Relaxed crystal structures

Mn8Pd15Ge8H (F-43m), relaxed in r2SCAN:
{"group": "F-43m", "cell": {"a": 12.33}, "sites": [["H", "4a", 0, 0, 0], ["Pd", "4b", 0.5, 0.5, 0.5], ["Pd", "4c", 0.25, 0.25, 0.25], ["Pd", "4d", 0.75, 0.75, 0.75], ["Pd", "24f", 0.2646, 0, 0], ["Pd", "24g", 0.0138, 0.25, 0.25], ["Mn", "16e", 0.0898, 0.0898, 0.0898], ["Mn", "16e", 0.628, 0.628, 0.628], ["Ge", "16e", 0.8714, 0.8714, 0.8714], ["Ge", "16e", 0.3723, 0.3723, 0.3723]]}

Mn8Pd15Ge8F (F-43m), relaxed in r2SCAN:
{"group": "F-43m", "cell": {"a": 12.378}, "sites": [["F", "4a", 0, 0, 0], ["Pd", "4b", 0.5, 0.5, 0.5], ["Pd", "4c", 0.25, 0.25, 0.25], ["Pd", "4d", 0.75, 0.75, 0.75], ["Pd", "24f", 0.2614, 0, 0], ["Pd", "24g", 0.0128, 0.25, 0.25], ["Mn", "16e", 0.1041, 0.1041, 0.1041], ["Mn", "16e", 0.627, 0.627, 0.627], ["Ge", "16e", 0.8679, 0.8679, 0.8679], ["Ge", "16e", 0.3739, 0.3739, 0.3739]]}
